Relaxed structures from a DFT study of an adatom of Cr on free-standing monolayer 2H-MoSe2

They can include metastable forms and reference structures, such as a clean host or a free molecule. Learned potentials proposed many of the starting structures, and made any amorphous part.

A slab (CrMo36Se72, charge +2, net moment 4 μB), relaxed in r2SCAN+rVV10:
109
Lattice="19.822 0 0 -9.911 17.1663 0 0 0 19" pbc="T T F"
Se 6.608 1.91 7.036
Se 9.912 1.91 7.025
Se 13.22 1.91 7.037
Se 4.959 4.767 7.036
Se 8.265 4.771 7.024
Se 11.565 4.768 7.025
Se 14.865 4.766 7.04
Se -3.305 7.624 7.03
Se -0.002 7.619 7.034
Se 3.307 7.626 7.028
Se 6.611 7.628 7.025
Se 9.912 7.631 7.025
Se 13.216 7.63 7.027
Se -4.96 10.492 7.03
Se -1.652 10.49 7.026
Se 1.654 10.487 7.024
Se 4.958 10.493 7.027
Se 8.265 10.492 7.037
Se 11.56 10.49 7.04
Se -3.312 13.354 7.034
Se -0.001 13.354 7.024
Se 3.315 13.357 7.031
Se -1.652 16.216 7.028
Se 1.656 16.213 7.027
Se -0.001 1.896 7.108
Se 3.31 1.91 7.057
Se 16.519 1.907 7.063
Se -1.652 4.755 7.056
Se 1.655 4.754 7.054
Se -6.618 13.357 7.056
Se 6.619 13.354 7.052
Se 9.911 13.352 7.064
Se -8.269 16.216 7.108
Se -4.966 16.222 7.053
Se 4.964 16.221 7.053
Se 8.274 16.221 7.106
Mo 3.319 0.023 8.734
Mo 6.615 0.003 8.697
Mo 9.914 0.002 8.685
Mo 13.206 0.003 8.698
Mo 16.503 0.013 8.734
Mo 1.68 2.862 8.734
Mo 4.966 2.867 8.707
Mo 8.263 2.866 8.687
Mo 11.562 2.863 8.688
Mo 14.861 2.866 8.711
Mo 18.146 2.864 8.74
Mo 0.003 5.72 8.707
Mo 3.31 5.726 8.697
Mo 6.615 5.722 8.687
Mo 9.916 5.725 8.684
Mo 13.209 5.726 8.69
Mo 16.513 5.725 8.701
Mo -4.954 8.584 8.688
Mo -1.655 8.582 8.688
Mo 1.654 8.58 8.686
Mo 4.959 8.584 8.685
Mo 8.26 8.58 8.688
Mo 11.563 8.576 8.69
Mo -3.305 11.441 8.688
Mo 0.003 11.445 8.682
Mo 3.304 11.445 8.685
Mo 6.607 11.434 8.698
Mo 9.912 11.437 8.711
Mo 13.216 11.437 8.701
Mo -4.954 14.308 8.707
Mo -1.653 14.307 8.686
Mo 1.654 14.304 8.686
Mo 4.959 14.307 8.704
Mo 8.262 14.285 8.735
Mo 11.557 14.282 8.739
Mo 0.005 0.003 8.774
Se 9.911 1.909 10.345
Se 8.268 4.772 10.346
Se 11.559 4.769 10.348
Se 3.31 7.639 10.348
Se 6.609 7.628 10.346
Se 9.91 7.625 10.348
Se 13.216 7.63 10.349
Se -1.647 10.492 10.344
Se 1.651 10.49 10.343
Se 4.948 10.484 10.349
Se 0 13.351 10.343
Se -1.64 16.212 10.348
Se 1.643 16.208 10.349
Se 3.339 1.926 10.389
Se 6.628 1.912 10.356
Se 13.199 1.911 10.358
Se 16.488 1.92 10.391
Se 0.003 1.987 10.414
Se -1.664 4.798 10.371
Se 1.669 4.795 10.369
Se 4.97 4.783 10.355
Se 14.853 4.782 10.359
Se -3.306 7.638 10.352
Se 0 7.64 10.352
Se -4.949 10.484 10.352
Se 8.255 10.474 10.358
Se 11.568 10.471 10.359
Se -6.586 13.325 10.371
Se -3.294 13.346 10.352
Se 3.298 13.347 10.35
Se 6.589 13.323 10.369
Se 9.908 13.319 10.39
Se -8.189 16.175 10.412
Se -4.924 16.214 10.369
Se 4.923 16.211 10.369
Se 8.196 16.176 10.409
Cr 0.016 0.011 11.976

A slab (CrMo36Se72, charge +2, net moment 4 μB), relaxed in r2SCAN+rVV10:
109
Lattice="19.822 0 0 -9.911 17.1663 0 0 0 19" pbc="T T F"
Se 0.006 1.911 7.019
Se 3.303 1.912 6.983
Se 6.606 1.909 6.963
Se 9.915 1.911 6.963
Se 13.221 1.912 6.981
Se 16.516 1.91 7.019
Se -1.65 4.757 6.989
Se 1.655 4.764 6.982
Se 4.956 4.77 6.968
Se 8.261 4.767 6.959
Se 11.563 4.768 6.966
Se 14.866 4.767 6.982
Se -3.305 7.621 6.971
Se 0.003 7.622 6.972
Se 3.307 7.627 6.963
Se 6.606 7.629 6.958
Se 9.912 7.63 6.958
Se 13.216 7.627 6.962
Se -4.955 10.491 6.961
Se -1.649 10.485 6.961
Se 1.653 10.49 6.962
Se 4.959 10.493 6.962
Se 8.261 10.489 6.965
Se 11.56 10.49 6.962
Se -6.612 13.354 6.97
Se -3.307 13.353 6.96
Se 0.005 13.355 6.961
Se 3.314 13.355 6.971
Se 6.613 13.351 6.981
Se 9.909 13.352 6.979
Se -8.266 16.217 6.989
Se -4.961 16.221 6.971
Se -1.649 16.214 6.963
Se 1.66 16.218 6.973
Se 4.968 16.219 6.993
Se 8.262 16.207 7.015
Mo 3.303 0.001 8.643
Mo 6.612 0.004 8.624
Mo 9.911 0.006 8.624
Mo 13.217 0.004 8.644
Mo 4.965 2.864 8.632
Mo 8.259 2.86 8.621
Mo 11.561 2.862 8.631
Mo -3.302 5.721 8.642
Mo 0.003 5.72 8.642
Mo 3.308 5.726 8.632
Mo 6.613 5.723 8.62
Mo 9.908 5.725 8.62
Mo 13.209 5.727 8.63
Mo -4.958 8.585 8.623
Mo -1.653 8.581 8.625
Mo 1.658 8.583 8.624
Mo 4.958 8.586 8.62
Mo 8.258 8.578 8.619
Mo 11.565 8.582 8.62
Mo -3.3 11.444 8.619
Mo 0 11.447 8.62
Mo 3.305 11.441 8.624
Mo 6.609 11.436 8.63
Mo 9.913 11.44 8.629
Mo 13.213 11.44 8.623
Mo -8.258 14.303 8.641
Mo -4.955 14.309 8.625
Mo -1.652 14.303 8.62
Mo 1.656 14.304 8.626
Mo 4.959 14.306 8.642
Mo -1.652 2.873 8.668
Mo 1.677 2.877 8.659
Mo 14.845 2.878 8.657
Mo 8.262 14.279 8.655
Mo -9.9 17.159 8.666
Mo 6.604 17.159 8.669
Se 0.027 1.918 10.32
Se 3.335 1.909 10.303
Se 6.617 1.907 10.286
Se 9.905 1.91 10.285
Se 13.19 1.911 10.304
Se 16.494 1.919 10.324
Se -1.65 4.79 10.312
Se 1.668 4.793 10.304
Se 4.968 4.777 10.287
Se 8.262 4.768 10.28
Se 11.552 4.775 10.285
Se 14.851 4.795 10.302
Se -3.308 7.64 10.288
Se 0.005 7.641 10.287
Se 3.311 7.637 10.285
Se 6.608 7.629 10.28
Se 9.911 7.63 10.279
Se 13.211 7.637 10.284
Se -4.952 10.493 10.28
Se -1.65 10.492 10.28
Se 1.65 10.492 10.281
Se 4.954 10.485 10.285
Se 8.262 10.477 10.285
Se 11.566 10.482 10.283
Se -6.597 13.342 10.287
Se 3.3 13.343 10.289
Se 6.598 13.325 10.301
Se 9.925 13.327 10.301
Se -3.302 13.35 10.28
Se -0.001 13.352 10.281
Se -8.24 16.199 10.311
Se -4.943 16.212 10.289
Se -1.649 16.209 10.281
Se 1.642 16.21 10.288
Se 4.94 16.203 10.311
Se 8.264 16.182 10.326
Cr 18.183 0.984 12.042

A slab (CrMo36Se72, charge +2, net moment 6 μB), relaxed in r2SCAN+rVV10:
109
Lattice="19.822 0 0 -9.911 17.1663 0 0 0 19" pbc="T T F"
Se 6.601 1.908 7.043
Se 9.913 1.911 7.032
Se 13.222 1.907 7.043
Se 4.957 4.765 7.045
Se 8.26 4.765 7.031
Se 11.561 4.767 7.032
Se 14.869 4.765 7.045
Se -3.308 7.625 7.034
Se 0.001 7.62 7.039
Se 3.307 7.623 7.033
Se 6.607 7.628 7.031
Se 9.912 7.631 7.03
Se 13.214 7.626 7.032
Se -4.959 10.494 7.033
Se -1.653 10.488 7.029
Se 1.651 10.489 7.029
Se 4.961 10.493 7.033
Se 8.265 10.491 7.045
Se 11.557 10.493 7.044
Se -3.314 13.356 7.038
Se 0.001 13.356 7.029
Se 3.315 13.355 7.039
Se -1.652 16.213 7.034
Se 1.655 16.216 7.035
Se 0.002 1.892 7.124
Se 3.303 1.904 7.072
Se 16.52 1.906 7.074
Se -1.651 4.754 7.058
Se 1.652 4.756 7.058
Se -6.617 13.355 7.061
Se 6.617 13.356 7.06
Se 9.912 13.355 7.07
Se -8.275 16.22 7.123
Se -4.963 16.222 7.06
Se 4.968 16.222 7.06
Se 8.275 16.219 7.124
Mo 3.321 0.01 8.745
Mo 6.618 0.003 8.705
Mo 9.911 0.004 8.691
Mo 13.209 0.001 8.705
Mo 16.502 0.011 8.745
Mo 1.677 2.872 8.744
Mo 4.962 2.865 8.717
Mo 8.259 2.86 8.694
Mo 11.565 2.862 8.695
Mo 14.859 2.867 8.718
Mo 18.15 2.872 8.745
Mo -3.304 5.726 8.704
Mo -0.001 5.721 8.712
Mo 3.306 5.725 8.704
Mo 6.615 5.723 8.694
Mo 9.91 5.725 8.69
Mo 13.21 5.721 8.695
Mo -4.958 8.585 8.691
Mo -1.655 8.581 8.691
Mo 1.657 8.582 8.691
Mo 4.956 8.585 8.691
Mo 8.259 8.576 8.694
Mo 11.564 8.579 8.695
Mo -3.302 11.444 8.692
Mo -0.001 11.447 8.687
Mo 3.304 11.44 8.692
Mo 6.607 11.436 8.705
Mo 9.911 11.44 8.717
Mo 13.215 11.433 8.705
Mo -4.955 14.308 8.713
Mo -1.653 14.303 8.692
Mo 1.655 14.305 8.692
Mo 4.955 14.309 8.713
Mo 8.261 14.279 8.745
Mo 11.562 14.282 8.745
Mo 0 0.001 8.8
Se -1.649 10.49 10.348
Se 1.647 10.491 10.348
Se 0.002 13.351 10.349
Se 3.333 1.921 10.397
Se 6.623 1.91 10.366
Se 9.913 1.91 10.353
Se 13.2 1.909 10.366
Se 16.491 1.924 10.396
Se 0.002 1.994 10.428
Se -1.663 4.799 10.38
Se 1.664 4.8 10.379
Se 4.968 4.783 10.363
Se 8.265 4.768 10.353
Se 11.556 4.77 10.352
Se 14.857 4.784 10.364
Se -3.309 7.639 10.355
Se 0.001 7.641 10.355
Se 3.308 7.638 10.355
Se 6.606 7.629 10.353
Se 9.912 7.626 10.353
Se 13.215 7.627 10.353
Se -4.947 10.485 10.356
Se 4.949 10.484 10.356
Se 8.255 10.471 10.364
Se 11.566 10.473 10.365
Se -6.585 13.322 10.378
Se -3.296 13.346 10.358
Se 3.296 13.344 10.357
Se 6.585 13.323 10.379
Se 9.912 13.321 10.399
Se -8.185 16.168 10.429
Se -4.919 16.211 10.379
Se -1.639 16.208 10.355
Se 1.641 16.21 10.355
Se 4.923 16.21 10.38
Se 8.186 16.167 10.429
Cr 0.001 -0.001 11.971

A slab (CrMo36Se72, charge +1, net moment 5 μB), relaxed in r2SCAN+rVV10:
109
Lattice="19.822 0 0 -9.911 17.1663 0 0 0 19" pbc="T T F"
Se 0.003 1.898 7.08
Se 3.305 1.904 7.067
Se 6.608 1.907 7.056
Se 9.911 1.907 7.056
Se 13.213 1.904 7.067
Se 16.516 1.898 7.08
Se -1.652 4.76 7.063
Se 1.654 4.766 7.058
Se 4.958 4.767 7.056
Se 8.259 4.768 7.056
Se 11.561 4.767 7.056
Se 14.865 4.766 7.058
Se -3.305 7.628 7.055
Se 0.002 7.628 7.055
Se 3.307 7.629 7.058
Se 6.611 7.63 7.067
Se 9.908 7.63 7.067
Se 13.212 7.629 7.058
Se -4.963 10.494 7.063
Se -1.652 10.492 7.055
Se 1.659 10.494 7.063
Se 4.965 10.492 7.08
Se 8.259 10.49 7.09
Se 11.554 10.492 7.08
Se -6.613 13.358 7.08
Se -3.305 13.354 7.058
Se 0.002 13.354 7.058
Se 3.31 13.358 7.08
Se 6.621 13.359 7.14
Se 9.898 13.359 7.14
Se -8.259 16.213 7.09
Se -4.957 16.215 7.067
Se -1.652 16.215 7.056
Se 1.654 16.215 7.067
Se 4.955 16.212 7.09
Se 8.259 16.197 7.14
Mo 3.311 0.004 8.737
Mo 6.611 0.003 8.717
Mo 9.908 0.003 8.717
Mo 13.207 0.004 8.737
Mo -1.652 2.86 8.732
Mo 1.658 2.866 8.725
Mo 4.96 2.862 8.717
Mo 8.259 2.861 8.714
Mo 11.559 2.862 8.717
Mo 14.86 2.866 8.725
Mo -3.305 5.722 8.715
Mo 0.002 5.722 8.715
Mo 3.306 5.721 8.714
Mo 6.609 5.718 8.717
Mo 9.91 5.718 8.717
Mo 13.213 5.721 8.714
Mo -4.956 8.582 8.715
Mo -1.652 8.583 8.711
Mo 1.653 8.582 8.715
Mo 4.954 8.575 8.725
Mo 8.259 8.574 8.737
Mo 11.565 8.575 8.725
Mo -6.608 11.445 8.732
Mo -3.303 11.445 8.715
Mo 0 11.445 8.715
Mo 3.305 11.444 8.732
Mo -4.947 14.307 8.725
Mo -1.652 14.307 8.714
Mo 1.644 14.308 8.725
Mo 0.022 0.011 8.76
Mo 16.497 0.011 8.76
Mo 6.609 11.42 8.76
Mo 9.91 11.419 8.76
Mo -8.238 14.318 8.76
Mo 4.935 14.318 8.76
Mo 8.259 14.305 8.813
Se 0.015 1.939 10.396
Se 3.315 1.92 10.384
Se 6.612 1.91 10.375
Se 9.907 1.91 10.375
Se 13.203 1.92 10.384
Se 16.504 1.939 10.396
Se -1.652 4.778 10.377
Se 1.655 4.778 10.376
Se 4.957 4.768 10.374
Se 8.259 4.763 10.375
Se 11.562 4.768 10.374
Se 14.863 4.778 10.376
Se -3.302 7.63 10.371
Se -0.001 7.63 10.371
Se 3.297 7.621 10.376
Se 6.602 7.613 10.384
Se 9.917 7.613 10.384
Se 13.222 7.621 10.376
Se -4.947 10.485 10.377
Se -1.652 10.488 10.371
Se 1.644 10.485 10.377
Se 4.936 10.462 10.396
Se 8.259 10.46 10.413
Se 11.583 10.462 10.396
Se -6.573 13.348 10.396
Se -3.293 13.349 10.376
Se -0.01 13.349 10.376
Se 3.269 13.348 10.396
Se 6.529 13.306 10.441
Se 9.99 13.306 10.44
Se -8.232 16.228 10.412
Se -4.939 16.216 10.384
Se -1.652 16.213 10.374
Se 1.635 16.216 10.384
Se 4.929 16.228 10.412
Se 8.259 16.304 10.44
Cr 8.26 14.305 11.945

A slab (CrMo36Se72, charge +1, net moment 5 μB), relaxed in r2SCAN+rVV10:
109
Lattice="19.822 0 0 -9.911 17.1663 0 0 0 19" pbc="T T F"
Se 0.005 1.91 7.037
Se 3.306 1.911 7.003
Se 6.609 1.908 6.992
Se 9.911 1.908 6.994
Se 13.213 1.911 7.005
Se 16.515 1.91 7.038
Se -1.652 4.76 7.015
Se 1.656 4.768 7.004
Se 4.957 4.769 6.994
Se 8.259 4.769 6.991
Se 11.561 4.769 6.996
Se 14.861 4.768 7.005
Se -3.305 7.624 7
Se 0 7.624 7
Se 3.305 7.63 6.993
Se 6.607 7.629 6.991
Se 9.909 7.628 6.991
Se 13.212 7.629 6.993
Se -4.957 10.489 6.994
Se -1.651 10.488 6.994
Se 1.653 10.49 6.995
Se 4.955 10.49 6.994
Se 8.258 10.488 6.995
Se 11.562 10.488 6.993
Se 6.61 13.348 7.005
Se 9.909 13.346 7.004
Se -6.611 13.352 6.999
Se -3.304 13.352 6.994
Se 0.003 13.353 6.995
Se 3.309 13.355 7.001
Se -8.266 16.215 7.014
Se -4.96 16.215 6.999
Se -1.651 16.214 6.994
Se 1.658 16.216 7.001
Se 4.964 16.217 7.017
Se 8.261 16.208 7.037
Mo 6.609 5.723 8.65
Mo 3.304 0.002 8.665
Mo 6.609 0.002 8.652
Mo 9.911 0.002 8.654
Mo 13.216 0.003 8.667
Mo -1.651 2.872 8.687
Mo 1.677 2.874 8.673
Mo 4.963 2.863 8.655
Mo 8.259 2.862 8.65
Mo 11.556 2.863 8.657
Mo 14.843 2.875 8.674
Mo 0.002 5.721 8.666
Mo 3.309 5.727 8.656
Mo 9.908 5.722 8.65
Mo 13.208 5.727 8.657
Mo 16.515 5.721 8.666
Mo -1.652 8.582 8.655
Mo 1.654 8.583 8.653
Mo 4.957 8.582 8.651
Mo 8.258 8.58 8.65
Mo 11.56 8.581 8.65
Mo 14.863 8.582 8.653
Mo -3.304 11.444 8.651
Mo 0.001 11.444 8.652
Mo 3.305 11.443 8.654
Mo 6.606 11.436 8.657
Mo 9.912 11.435 8.656
Mo 13.213 11.441 8.652
Mo -4.956 14.305 8.654
Mo -1.651 14.306 8.651
Mo 1.654 14.306 8.656
Mo 4.958 14.304 8.667
Mo 8.26 14.278 8.674
Mo 11.562 14.302 8.665
Mo -9.9 17.161 8.687
Mo 6.601 17.161 8.688
Se 0.034 1.926 10.341
Se 3.331 1.91 10.322
Se 6.615 1.908 10.311
Se 9.904 1.908 10.312
Se 13.19 1.911 10.324
Se 16.489 1.926 10.342
Se -1.652 4.788 10.331
Se 1.668 4.789 10.323
Se 4.964 4.773 10.311
Se 8.258 4.769 10.308
Se 11.554 4.773 10.313
Se 14.85 4.789 10.323
Se -3.307 7.637 10.315
Se 0.002 7.637 10.315
Se 3.308 7.635 10.312
Se 6.608 7.628 10.309
Se 9.909 7.628 10.309
Se 13.209 7.635 10.312
Se -4.956 10.49 10.309
Se -1.652 10.492 10.31
Se 1.651 10.491 10.311
Se 4.953 10.483 10.312
Se 8.259 10.48 10.313
Se 11.565 10.483 10.311
Se -6.602 13.345 10.314
Se 3.3 13.346 10.316
Se 6.599 13.327 10.324
Se 9.922 13.326 10.322
Se -3.302 13.351 10.309
Se -0.001 13.351 10.31
Se -8.241 16.201 10.331
Se -4.948 16.211 10.313
Se -1.652 16.212 10.31
Se 1.645 16.212 10.316
Se 4.941 16.204 10.332
Se 8.261 16.175 10.342
Cr 18.172 0.953 12.009

A slab (CrMo36Se72, net moment 6 μB), relaxed in r2SCAN+rVV10:
109
Lattice="19.822 0 0 -9.911 17.1663 0 0 0 19" pbc="T T F"
Se 0 1.891 7.04
Se 3.304 1.907 7.005
Se 6.607 1.908 6.99
Se 9.912 1.907 6.985
Se 13.217 1.908 6.99
Se 16.519 1.907 7.005
Se -1.652 4.76 7.001
Se 1.653 4.76 7.001
Se 4.956 4.767 6.99
Se 8.26 4.768 6.984
Se 11.563 4.768 6.984
Se 14.867 4.767 6.99
Se -3.303 7.628 6.987
Se 0 7.624 6.991
Se 3.304 7.628 6.987
Se 6.608 7.629 6.984
Se 9.912 7.629 6.984
Se 13.215 7.629 6.985
Se -4.956 10.491 6.987
Se -1.652 10.49 6.986
Se 1.653 10.49 6.986
Se 4.957 10.491 6.987
Se 8.261 10.491 6.99
Se 11.562 10.491 6.99
Se -6.614 13.355 7.001
Se -3.308 13.354 6.991
Se 0.001 13.352 6.986
Se 3.309 13.354 6.991
Se 6.615 13.355 7
Se 9.912 13.351 7.005
Se -8.273 16.22 7.04
Se -4.962 16.217 7.001
Se -1.652 16.213 6.987
Se 1.653 16.213 6.987
Se 4.963 16.217 7.001
Se 8.273 16.22 7.04
Mo 6.613 0.001 8.649
Mo 9.912 0 8.643
Mo 13.21 0.001 8.649
Mo 8.262 2.862 8.643
Mo 11.561 2.862 8.643
Mo -3.307 5.726 8.649
Mo 3.308 5.725 8.649
Mo 6.61 5.723 8.643
Mo 9.911 5.722 8.641
Mo 13.213 5.723 8.643
Mo -4.955 8.583 8.643
Mo -1.652 8.583 8.645
Mo 1.653 8.583 8.644
Mo 4.957 8.582 8.643
Mo 8.26 8.58 8.643
Mo 11.563 8.58 8.643
Mo -6.605 11.439 8.649
Mo -3.303 11.443 8.645
Mo 0.001 11.444 8.643
Mo 3.304 11.443 8.644
Mo 6.606 11.439 8.649
Mo -1.651 14.305 8.644
Mo 1.652 14.305 8.644
Mo 0 0 8.713
Mo 3.316 0.012 8.669
Mo 16.507 0.012 8.669
Mo 1.669 2.864 8.669
Mo 4.962 2.864 8.653
Mo 14.861 2.864 8.653
Mo 18.154 2.865 8.67
Mo 0.001 5.721 8.655
Mo 9.911 11.437 8.653
Mo -4.955 14.305 8.655
Mo 4.956 14.305 8.655
Mo 8.265 14.289 8.669
Mo 11.558 14.288 8.669
Se 3.325 1.919 10.33
Se 6.617 1.91 10.306
Se 9.912 1.908 10.301
Se 13.206 1.91 10.306
Se 16.499 1.919 10.33
Se -1.66 4.786 10.315
Se 1.661 4.785 10.315
Se 4.963 4.775 10.305
Se 8.262 4.769 10.299
Se 11.561 4.769 10.3
Se 14.86 4.775 10.306
Se -3.305 7.634 10.303
Se 0.001 7.635 10.305
Se 3.306 7.634 10.303
Se 6.609 7.629 10.3
Se 9.911 7.626 10.299
Se 13.214 7.629 10.301
Se -4.952 10.486 10.303
Se -1.65 10.491 10.301
Se 1.651 10.491 10.301
Se 4.953 10.486 10.302
Se 8.257 10.481 10.305
Se 11.566 10.481 10.306
Se -6.596 13.335 10.315
Se -3.298 13.349 10.305
Se 3.3 13.349 10.305
Se 6.597 13.335 10.315
Se 9.912 13.328 10.329
Se 0.001 13.35 10.301
Se -4.936 16.211 10.315
Se -1.646 16.212 10.303
Se 1.647 16.212 10.303
Se 4.937 16.211 10.315
Se 0.001 1.964 10.367
Se -8.209 16.184 10.367
Se 8.21 16.184 10.367
Cr 0 -0.001 12.016

A slab (CrMo36Se72, net moment 6 μB), relaxed in r2SCAN+rVV10:
109
Lattice="19.822 0 0 -9.911 17.1663 0 0 0 19" pbc="T T F"
Se -0.005 1.904 6.947
Se 3.307 1.907 6.916
Se 6.609 1.906 6.912
Se 9.91 1.906 6.912
Se 13.213 1.907 6.915
Se 16.526 1.904 6.947
Se -1.651 4.755 6.937
Se 1.653 4.771 6.916
Se 4.957 4.769 6.913
Se 8.259 4.768 6.911
Se 11.562 4.769 6.912
Se 14.866 4.771 6.915
Se -3.302 7.624 6.92
Se -0.002 7.624 6.921
Se 3.303 7.631 6.913
Se 6.607 7.629 6.911
Se 9.911 7.629 6.91
Se 13.215 7.631 6.911
Se -4.955 10.49 6.914
Se -1.651 10.489 6.916
Se 1.651 10.491 6.915
Se 4.954 10.489 6.912
Se 8.26 10.488 6.911
Se 11.565 10.489 6.911
Se 6.606 13.349 6.914
Se 9.914 13.349 6.914
Se -6.61 13.355 6.919
Se -3.304 13.352 6.916
Se 0.002 13.352 6.916
Se 3.308 13.355 6.919
Se -8.27 16.219 6.936
Se -4.961 16.214 6.92
Se -1.651 16.212 6.915
Se 1.658 16.214 6.92
Se 4.969 16.219 6.936
Se 8.261 16.22 6.945
Mo 0.002 -0.001 8.611
Mo 3.304 0.004 8.582
Mo 6.608 0 8.572
Mo 9.911 0 8.572
Mo 13.216 0.004 8.582
Mo 16.52 -0.001 8.611
Mo -1.65 2.862 8.613
Mo 1.669 2.87 8.569
Mo 4.962 2.861 8.571
Mo 8.26 2.861 8.569
Mo 11.558 2.861 8.57
Mo 14.85 2.87 8.568
Mo 0.004 5.72 8.583
Mo 3.307 5.726 8.571
Mo 6.609 5.723 8.569
Mo 9.91 5.722 8.568
Mo 13.212 5.727 8.57
Mo 16.515 5.72 8.583
Mo -4.957 8.583 8.572
Mo -1.652 8.583 8.576
Mo 1.653 8.584 8.573
Mo 4.956 8.583 8.569
Mo 8.259 8.581 8.568
Mo 11.562 8.582 8.569
Mo -6.608 11.443 8.571
Mo -3.303 11.444 8.572
Mo 0 11.444 8.573
Mo 3.304 11.443 8.572
Mo 6.606 11.439 8.569
Mo 9.914 11.438 8.569
Mo -4.955 14.304 8.575
Mo -1.651 14.305 8.572
Mo 1.653 14.305 8.575
Mo 4.96 14.303 8.581
Mo 8.26 14.287 8.568
Mo 11.56 14.303 8.581
Se 3.318 1.914 10.235
Se 6.612 1.908 10.229
Se 9.909 1.908 10.228
Se 13.202 1.914 10.234
Se 1.665 4.777 10.236
Se 4.96 4.771 10.226
Se 8.26 4.769 10.227
Se 11.559 4.77 10.225
Se 14.854 4.776 10.235
Se -3.306 7.633 10.233
Se 0.002 7.633 10.233
Se 3.306 7.632 10.229
Se 6.609 7.629 10.226
Se 9.91 7.628 10.226
Se 13.212 7.632 10.228
Se -4.956 10.49 10.229
Se -1.652 10.492 10.231
Se 1.652 10.491 10.229
Se 4.956 10.487 10.228
Se 8.26 10.485 10.225
Se 11.563 10.486 10.228
Se -6.605 13.347 10.232
Se 3.303 13.348 10.232
Se 6.608 13.336 10.234
Se 9.912 13.336 10.233
Se -3.302 13.351 10.231
Se 0 13.351 10.23
Se -4.951 16.212 10.232
Se -1.651 16.212 10.229
Se 1.649 16.213 10.232
Se 0.021 1.918 10.279
Se 16.5 1.918 10.278
Se -1.652 4.784 10.252
Se -8.245 16.203 10.252
Se 4.944 16.204 10.25
Se 8.261 16.188 10.277
Cr 18.169 0.95 12.09

A slab (CrMo36Se72, net moment 4 μB), relaxed in r2SCAN+rVV10:
109
Lattice="19.822 0 0 -9.911 17.1663 0 0 0 19" pbc="T T F"
Se 3.295 1.907 7.143
Se 6.599 1.908 7.117
Se 9.911 1.908 7.103
Se 13.223 1.908 7.117
Se 16.528 1.907 7.143
Se -1.654 4.771 7.129
Se 1.655 4.771 7.129
Se 4.953 4.763 7.115
Se 8.258 4.764 7.103
Se 11.564 4.764 7.103
Se 14.869 4.763 7.115
Se -3.303 7.632 7.101
Se 0 7.629 7.107
Se 3.304 7.632 7.101
Se 6.607 7.624 7.102
Se 9.911 7.625 7.101
Se 13.215 7.624 7.102
Se -4.954 10.489 7.102
Se -1.652 10.493 7.099
Se 1.652 10.493 7.099
Se 4.955 10.49 7.102
Se 8.258 10.484 7.114
Se 11.564 10.484 7.114
Se -6.611 13.347 7.12
Se 6.612 13.347 7.12
Se 9.911 13.332 7.132
Se -3.311 13.356 7.11
Se 0 13.355 7.099
Se 3.311 13.356 7.11
Se -4.974 16.219 7.131
Se -1.656 16.215 7.105
Se 1.656 16.215 7.105
Se 4.975 16.219 7.131
Se 0 1.923 7.184
Se -8.3 16.214 7.22
Se 8.3 16.214 7.22
Mo 3.324 0.019 8.813
Mo 6.613 0 8.772
Mo 9.911 0.002 8.759
Mo 13.21 -0.001 8.772
Mo 16.498 0.019 8.813
Mo 1.673 2.89 8.813
Mo 4.956 2.864 8.785
Mo 8.262 2.86 8.763
Mo 11.56 2.86 8.763
Mo 14.866 2.864 8.785
Mo 18.149 2.89 8.813
Mo -3.31 5.739 8.771
Mo 0 5.736 8.78
Mo 3.31 5.739 8.771
Mo 6.61 5.72 8.762
Mo 9.911 5.719 8.759
Mo 13.213 5.72 8.762
Mo -4.954 8.582 8.758
Mo -1.652 8.588 8.759
Mo 1.653 8.589 8.759
Mo 4.955 8.582 8.758
Mo 8.258 8.571 8.761
Mo 11.564 8.571 8.761
Mo -6.595 11.435 8.77
Mo -3.301 11.443 8.759
Mo 0 11.448 8.755
Mo 3.302 11.443 8.759
Mo 6.596 11.435 8.77
Mo 9.911 11.422 8.781
Mo 8.261 14.224 8.806
Mo 11.561 14.225 8.806
Mo -4.957 14.301 8.78
Mo -1.65 14.305 8.76
Mo 1.65 14.305 8.76
Mo 4.958 14.301 8.78
Mo 0 0.086 8.887
Se 6.621 1.909 10.428
Se 9.911 1.905 10.419
Se 13.202 1.908 10.428
Se -1.669 4.819 10.443
Se 1.67 4.819 10.443
Se 4.964 4.782 10.428
Se 8.263 4.768 10.418
Se 11.56 4.768 10.418
Se 14.859 4.782 10.428
Se -3.306 7.646 10.421
Se 3.306 7.646 10.421
Se 6.606 7.626 10.417
Se 9.911 7.621 10.417
Se 13.217 7.626 10.417
Se 0 7.65 10.423
Se -4.945 10.481 10.42
Se -1.649 10.495 10.415
Se 1.649 10.495 10.415
Se 4.945 10.481 10.42
Se 8.249 10.466 10.425
Se 11.573 10.466 10.425
Se -6.58 13.313 10.449
Se -3.293 13.346 10.421
Se 3.294 13.346 10.421
Se 6.58 13.313 10.449
Se 0 13.351 10.416
Se -4.926 16.207 10.442
Se -1.643 16.209 10.42
Se 1.644 16.209 10.42
Se 4.926 16.207 10.442
Se 3.325 1.925 10.464
Se 16.497 1.925 10.464
Se 0 2.063 10.521
Se 9.911 13.294 10.464
Se -8.177 16.144 10.491
Se 8.178 16.144 10.491
Cr 0 0.026 11.901
